Relaxed surfaces of Zr5Sb3S (P63/mcm)

Miller indices refer to the conventional cell with roughly a = 8.4 Å, c = 6.0 Å. A slab's termination, or an adsorbate's site, needn't be the most stable one. Unless it was free, the lattice is the bulk crystal's, which may come from another functional.

A (0001) slab (8 S, 24 Sb and 40 Zr atoms), relaxed in PBEsol:
72
Lattice="8.3692 0 0 0 14.4958 0 0 0 27.0566" pbc="T T F"
S 4.14 7.249 7.547
Zr 4.206 2.402 7.78
Zr 8.349 9.674 7.774
Sb 1.605 2.913 8.788
Sb 5.927 4.391 8.781
Sb 0.755 7.163 8.782
Sb 5.773 10.192 8.785
Sb 1.74 11.653 8.784
Sb 5.121 14.409 8.775
Zr 3.204 5.445 9.163
Zr 6.174 7.318 9.181
Zr 3.07 8.97 9.179
Zr 2.243 0.073 9.296
Zr 7.24 1.867 9.315
Zr 7.359 12.558 9.326
Zr 8.357 4.831 10.429
Zr 4.198 12.082 10.429
S 0.047 0.001 10.481
Zr 4.197 2.429 10.554
Zr 8.358 9.645 10.56
S 4.144 7.24 10.652
Zr 6.329 0.007 11.968
Zr 1.072 1.797 11.963
Sb 6.716 2.926 12.028
Sb 2.473 4.363 11.987
Sb 7.494 7.212 11.991
Sb 2.528 10.159 11.99
Sb 6.677 11.589 12.029
Zr 1.062 12.69 11.968
Sb 3.41 14.477 12.021
Zr 5.191 5.417 12.121
Zr 2.049 7.267 12.115
Zr 5.232 9.051 12.121
Zr 4.185 2.419 13.517
Zr -0.001 4.829 13.539
Zr 0 9.66 13.516
Zr 4.184 12.083 13.54
S 0.032 14.493 13.479
S 4.153 7.25 13.577
Zr 7.363 1.831 14.936
Zr 7.322 12.693 14.935
Zr 2.135 14.476 14.941
Sb 5.837 4.322 15.028
Sb 0.775 7.267 15.036
Sb 5.877 10.155 15.028
Sb 5.06 0.036 15.065
Sb 1.711 2.884 15.07
Zr 3.113 5.451 15.093
Zr 6.225 7.241 15.089
Zr 3.122 9.054 15.088
Sb 1.657 11.585 15.066
S 0.041 0.008 16.405
Zr 8.357 4.819 16.503
Zr 4.196 12.099 16.496
Zr 4.196 2.417 16.628
S 4.138 7.247 16.575
Zr 8.356 9.661 16.628
Zr 5.313 5.381 17.741
Zr 5.194 9.186 17.731
Zr 1.942 7.175 17.76
Zr 0.981 1.803 17.893
Zr 1.115 12.773 17.877
Zr 6.38 14.425 17.875
Sb 3.429 0.085 18.275
Sb 6.626 2.857 18.275
Sb 2.579 4.335 18.268
Sb 7.433 7.334 18.282
Sb 2.444 10.091 18.273
Sb 6.78 11.551 18.272
Zr 8.348 4.846 19.276
Zr 4.205 12.07 19.282
S 0.045 -0.001 19.51

A (0001) slab (4 S, 12 Sb and 20 Zr atoms), relaxed in PBEsol with the first 18 atoms held:
36
Lattice="8.3692 0 0 -4.1846 7.2479 0 0 0 25.5495" pbc="T T F"
Zr 2.078 0 10.514
Sb 5.03 0 10.514
Zr -1.039 1.8 10.514
Sb 1.669 2.891 10.514
Sb -2.515 4.356 10.514
Zr 3.145 5.448 10.514
S 0 0 12.021
Zr 4.185 2.416 12.021
Zr 0 4.832 12.021
Sb 3.339 0 13.528
Zr 6.291 0 13.528
Zr 1.039 1.8 13.528
Sb -1.669 2.891 13.528
Sb 2.515 4.356 13.528
Zr -3.145 5.448 13.528
S 0 0 15.035
Zr 4.185 2.416 15.035
Zr 0 4.832 15.035
Sb 3.304 0 7.446
Sb -1.652 2.861 7.446
Sb 2.533 4.386 7.446
Zr 6.238 0 7.848
Zr 1.066 1.846 7.848
Zr -3.119 5.402 7.848
Zr 4.185 2.416 8.928
Zr 0 4.832 8.928
S 0 0 9.049
Zr 2.093 0 16.439
Zr -1.046 1.812 16.439
Zr 3.138 5.436 16.439
Sb 5.045 0 16.751
Sb 1.662 2.878 16.751
Sb -2.523 4.369 16.751
Zr 4.185 2.416 17.887
Zr 0 4.832 17.887
S 0 0 18.053

A (11-22) slab (10 S, 30 Sb and 50 Zr atoms), relaxed in PBEsol:
90
Lattice="10.3142 0 0 0 14.4958 0 0 0 26.24" pbc="T T F"
Sb 7.279 0 7.595
S 3.762 0 7.865
Sb 6.425 4.375 7.868
S 8.767 7.248 7.94
Sb 6.425 10.121 7.868
Zr 2.062 1.811 8.125
Sb 0.608 4.328 8.066
Sb 0.608 10.168 8.066
Zr 2.062 12.685 8.125
Zr 8.666 2.479 8.299
Zr 8.666 12.016 8.299
Zr 3.536 4.694 8.359
Zr 3.536 9.802 8.359
Zr 0.909 7.248 8.472
Zr 6.37 7.248 8.542
Sb 10.288 0 8.783
Zr 5.317 1.814 8.939
Zr 5.317 12.682 8.939
Sb 3.677 7.248 9.712
Zr 8.723 5.438 9.865
Zr 8.723 9.058 9.865
Zr 2.704 0 10.531
Zr 0.159 2.441 10.621
Sb 3.127 2.92 10.566
Sb 3.127 11.576 10.566
Zr 0.159 12.055 10.621
S 5.271 0 10.704
Zr 7.967 0 10.674
Zr 5.314 4.866 10.691
S 0.058 7.248 10.737
Zr 5.314 9.63 10.691
Sb 7.533 2.906 10.921
Sb 7.533 11.59 10.921
Zr 1.884 5.482 11.315
Zr 1.884 9.014 11.315
Sb 6.916 7.248 11.427
Sb 0.322 0 12.283
Zr 5.307 1.829 12.536
Zr 5.307 12.667 12.536
Sb 9.971 4.386 12.812
Sb 9.971 10.11 12.812
S 7.047 0 13.12
Zr 1.89 2.418 13.12
Zr 7.047 4.816 13.12
S 1.89 7.248 13.12
Zr 4.477 7.248 13.12
Zr 9.616 7.248 13.12
Zr 7.047 9.68 13.12
Zr 1.89 12.078 13.12
Sb 4.123 4.386 13.428
Sb 4.123 10.11 13.428
Zr 8.786 1.829 13.704
Zr 8.786 12.667 13.704
Sb 3.457 0 13.957
Sb 7.178 7.248 14.813
Zr 1.896 5.482 14.925
Zr 1.896 9.014 14.925
Sb 6.56 2.906 15.319
Sb 6.56 11.59 15.319
S 8.822 0 15.536
Zr 8.779 4.866 15.549
S 3.721 7.248 15.503
Zr 8.779 9.63 15.549
Zr 6.127 0 15.566
Zr 3.62 2.441 15.619
Zr 3.62 12.055 15.619
Zr 1.075 0 15.709
Sb 0.652 2.92 15.674
Sb 0.652 11.576 15.674
Zr 5.371 5.438 16.375
Zr 5.371 9.058 16.375
Sb 0.102 7.248 16.528
Zr 8.777 1.814 17.301
Zr 8.777 12.682 17.301
Sb 3.805 0 17.457
Zr 7.724 7.248 17.698
Zr 2.87 7.248 17.768
Zr 5.427 2.479 17.941
Zr 0.243 4.694 17.881
Zr 0.243 9.802 17.881
Zr 5.427 12.016 17.941
Zr 1.717 1.811 18.115
Zr 1.717 12.685 18.115
Sb 3.171 4.328 18.174
Sb 3.171 10.168 18.174
S 5.327 7.248 18.3
S 0.017 0 18.375
Sb 7.668 4.375 18.372
Sb 7.668 10.121 18.372
Sb 6.815 0 18.645

A (10-11) slab (12 S, 36 Sb and 60 Zr atoms), relaxed in PBEsol:
108
Lattice="10.3142 0 0 3.5233 15.2989 0 0 0 28.9197" pbc="T T F"
S 1.881 1.041 7.261
Zr 4.301 0.798 7.924
Zr 9.828 0.878 7.968
Sb 13.286 13.29 8.061
Sb 6.586 5.67 8.223
Sb 7.443 13.26 8.193
Zr 3.71 6.003 8.472
Zr 10.375 13.811 8.463
Sb 11.009 5.725 8.618
Sb 7.057 1.425 8.654
Zr 1.894 3.082 8.933
Sb 3.828 8.921 9.001
Zr 8.735 3.855 9.144
Zr 8.911 10.946 9.079
Zr 5.21 11.533 9.075
S 10.546 9.129 9.448
Zr 5.304 14.944 9.603
Zr 12.184 11.175 9.846
S 3.519 1.577 10.031
Zr 5.355 3.511 9.96
Zr 8.876 7.247 9.997
Sb 6.914 9.401 10.339
Sb 10.278 1.826 10.639
Zr 12.203 14.671 10.589
Zr 5.343 6.882 10.666
Zr 1.885 7.689 10.858
Zr 5.364 0.147 11.055
Sb 3.109 5.001 11.091
Sb 10.018 12.727 11.069
Zr 7.062 12.32 11.25
Zr 10.506 4.643 11.431
Sb 4.115 12.85 11.386
Sb 7.569 5.127 11.531
Zr 9.609 9.941 11.948
Zr 4.499 9.966 12.003
S 12.179 9.957 12.051
S 5.361 2.363 12.24
Zr 2.751 2.345 12.263
Zr 7.929 2.371 12.306
Sb 10.003 7.169 12.822
Sb 6.607 14.824 12.804
Zr 0.157 0.046 12.942
Zr 7.054 7.707 12.881
Zr 12.209 12.285 13.222
Sb 4.133 7.349 13.305
Sb 11.065 15.013 13.332
Zr 5.328 4.651 13.379
Sb 7.226 10.541 13.616
Zr 1.902 5.415 13.735
Zr 8.787 13.079 13.672
Sb 10.658 2.902 13.851
S 3.637 10.756 14.332
Zr 12.198 8.849 14.379
Zr 5.358 12.677 14.373
Zr 5.34 1.228 14.547
Zr 8.814 5.057 14.541
S 7.061 3.149 14.588
Sb 10.354 11.003 15.068
Zr 1.911 0.826 15.247
Zr 8.796 8.49 15.184
Sb 3.471 3.365 15.304
Zr 5.369 9.254 15.541
Sb 6.565 6.556 15.615
Sb 13.47 14.191 15.588
Zr 8.804 1.62 15.698
Zr 3.644 6.198 16.039
Zr 10.541 13.859 15.978
Sb 11.009 6.736 16.097
Sb 7.614 14.38 16.116
Zr 2.769 11.534 16.614
S 5.337 11.542 16.68
Zr 7.947 11.56 16.656
Zr 6.198 3.939 16.917
S 8.833 3.948 16.869
Zr 1.089 3.964 16.971
Sb 3.129 8.778 17.389
Sb 6.583 1.055 17.533
Zr 10.506 9.262 17.488
Zr 3.635 1.585 17.669
Sb 7.589 8.904 17.829
Sb 0.68 1.178 17.85
Zr 5.334 13.759 17.865
Zr 8.812 6.216 18.061
Zr 5.354 7.023 18.254
Sb 10.734 12.079 18.281
Zr 12.332 14.533 18.331
Sb 3.784 4.504 18.581
Zr 1.822 6.658 18.922
S 7.179 12.328 18.889
Zr 5.343 10.394 18.96
Zr 8.828 2.73 19.074
Zr 8.918 14.26 19.317
S 10.466 4.776 19.471
Zr 5.488 2.372 19.844
Zr 1.787 2.959 19.841
Zr 12.277 10.051 19.776
Sb 6.87 4.985 19.919
Zr 8.804 10.824 19.986
Sb 10.004 8.18 20.302
Sb 3.641 12.48 20.265
Zr 6.988 7.902 20.448
Zr 0.323 0.094 20.457
Sb 3.255 0.645 20.727
Sb 4.112 8.235 20.697
Sb 7.726 0.615 20.859
Zr 11.184 13.027 20.951
Zr 6.397 13.108 20.996
S 8.817 12.864 21.659

A (10-12) slab (8 S, 24 Sb and 40 Zr atoms), relaxed in PBEsol:
72
Lattice="8.3692 0 0 0 15.6993 0 0 0 26.1323" pbc="T T F"
Sb 5.11 0.656 7.548
Zr 2.227 0.694 8.046
Zr 8.317 11.364 8.141
Zr 4.111 3.406 8.185
Sb 1.693 13.573 8.375
Sb 2.458 5.792 8.517
S 8.33 1.394 8.611
Zr 7.357 14.774 8.595
Zr 5.079 6.954 8.712
S 4.117 9.196 8.692
Sb 6.675 4.522 8.863
Sb 5.788 12.309 8.872
Zr 1.079 3.465 9.671
Zr 8.298 6.746 9.812
Zr 3.119 11.313 9.771
Zr 4.177 14.621 9.788
Sb 0.8 9.519 10.073
Zr 6.301 1.831 10.177
Zr 6.223 9.684 10.262
Sb 3.372 1.785 10.451
Zr 8.351 12.42 10.742
Zr 1.02 0.079 10.841
Zr 4.203 4.61 10.808
Zr 3.14 7.963 10.911
Sb 6.656 14.806 11.42
Sb 5.857 6.99 11.489
S 8.356 2.295 11.63
S 4.197 10.158 11.722
Sb 1.666 5.582 11.931
Sb 2.508 13.44 11.902
Zr 7.317 4.576 12.371
Zr 5.213 12.44 12.448
Zr 0.026 7.966 12.562
Zr 4.191 0.098 12.659
Zr 2.09 2.873 13.042
Sb 7.497 10.728 13.006
Sb 5.056 2.909 13.126
Zr 2.095 10.763 13.09
Zr 8.363 13.538 13.473
Zr 4.159 5.671 13.57
Zr 7.34 1.197 13.684
Zr 5.236 9.06 13.762
Sb 1.677 0.196 14.23
Sb 2.519 8.054 14.201
S 8.357 3.479 14.41
S 4.198 11.341 14.502
Sb 6.697 6.647 14.643
Sb 5.898 14.53 14.713
Zr 1.045 5.674 15.222
Zr 8.351 9.026 15.324
Zr 3.165 13.558 15.292
Zr 4.202 1.217 15.39
Sb 0.812 11.851 15.682
Zr 6.33 3.952 15.87
Zr 6.253 11.806 15.956
Sb 3.385 4.117 16.059
Zr 4.256 6.89 16.321
Zr 0.008 14.715 16.345
Zr 1.066 2.323 16.362
Zr 3.105 10.172 16.461
Sb 6.766 1.328 17.26
Sb 5.879 9.114 17.27
S 0.067 4.441 17.44
Zr 7.474 6.683 17.421
S 4.224 12.243 17.522
Zr 5.197 14.562 17.537
Sb 1.727 7.845 17.616
Sb 2.491 0.064 17.758
Zr 0.073 10.231 17.947
Zr 4.237 2.273 17.991
Zr 1.957 12.943 18.086
Sb 7.444 12.981 18.585

A (21-32) slab (12 S, 36 Sb and 60 Zr atoms), relaxed in PBEsol:
108
Lattice="10.3142 0 0 3.2676 17.4881 0 0 0 26.4878" pbc="T T F"
S 6.617 3.111 7.167
Sb 2.003 7.682 7.565
Sb 4.815 11.106 7.553
Zr 4.881 8.195 7.673
Zr 6.92 16.773 7.821
Sb 7.878 7.853 7.916
S 8.491 11.471 7.983
Zr 6.766 13.328 7.992
Sb 9.23 15.095 7.983
Zr 6.485 0.674 8.072
Zr 4.27 2.664 8.293
Sb 4.517 15.327 8.445
Zr 8.844 3.023 8.494
Sb 11.92 11.945 8.7
Zr 6.712 5.23 8.756
Zr 10.038 9.707 8.849
Zr 10.138 6.136 8.877
Zr 11.926 14.868 8.94
Sb 1.448 3.622 9.075
Sb 8.956 0.319 9.457
Zr 1.586 0.728 9.536
Zr 3.214 9.56 9.57
Zr 6.738 10.309 9.615
Zr 3.212 5.99 9.759
Zr 9.284 12.865 10.111
Sb 4.481 0.546 10.169
S 5.009 4.101 10.152
Zr 4.074 12.856 10.151
S 6.721 12.814 10.324
Sb 5.456 7.749 10.439
Zr 6.755 2.289 10.805
Zr 6.552 15.393 10.75
Zr 10.019 16.242 10.822
Sb 8.599 4.604 10.864
Zr 8.392 7.532 10.901
Sb 11.322 8.005 10.851
Zr 10.219 2.177 11.507
Zr 11.824 10.873 11.547
Sb 8.887 10.352 11.614
Sb 11.625 13.838 11.621
Zr 3.241 2.975 11.652
Zr 3.121 16.131 11.69
Sb 4.432 10.598 12.014
S 3.241 5.457 12.235
Zr 5.836 5.456 12.207
S 4.831 14.233 12.175
Zr 10.992 5.505 12.312
Sb 2.085 0.362 12.441
Zr 3.253 7.989 12.742
Sb 8.023 0.607 12.797
Zr 6.618 12.379 12.779
Sb 8.517 14.616 12.776
Zr 5.055 0.098 12.936
Zr 6.665 8.837 12.915
Zr 8.399 3.471 13.552
Zr 10.056 12.22 13.573
Sb 5.431 2.963 13.69
Sb 8.204 6.442 13.712
Zr 10.103 8.679 13.709
Zr 3.154 13.069 13.746
Sb 1.055 3.207 14.047
Zr 5.73 15.553 14.176
S 1.576 6.824 14.313
S 3.166 15.6 14.253
Zr 10.885 15.602 14.28
Sb 1.975 10.46 14.474
Zr 10.212 0.595 14.836
Zr 3.286 4.926 14.798
Sb 5.096 7.22 14.867
Zr 4.898 10.185 14.941
Sb 7.834 10.706 14.874
Zr 3.235 1.393 14.98
Sb 5.4 13.053 15.636
Zr 8.33 13.525 15.586
Sb 8.122 16.453 15.624
Zr 6.699 1.28 15.683
Zr 6.702 4.815 15.666
Zr 10.169 5.665 15.738
Sb 11.265 13.309 16.049
S 10 8.243 16.164
Sb 8.973 3.024 16.319
Zr 2.333 8.202 16.337
S 11.713 16.957 16.336
Zr 7.438 8.193 16.377
Zr 3.196 15.067 16.729
Zr 9.983 10.748 16.872
Zr 3.193 11.498 16.918
Zr 1.554 2.841 16.952
Sb 4.498 3.25 17.031
Sb 4.959 17.436 17.413
Zr 4.795 6.189 17.548
Zr 6.684 11.35 17.638
Zr 6.584 14.921 17.61
Zr 10.009 15.827 17.732
Sb 4.801 9.113 17.788
Zr 4.61 0.547 17.994
Sb 1.891 5.731 18.043
Zr 9.184 0.906 18.195
Zr 6.969 2.895 18.416
Sb 7.491 5.963 18.505
Zr 9.956 7.73 18.496
S 8.231 9.587 18.505
Sb 8.844 13.204 18.572
Zr 9.801 4.285 18.667
Zr 11.841 12.863 18.815
Sb 11.906 9.952 18.935
Sb 4.404 13.375 18.923
S 6.837 0.459 19.32
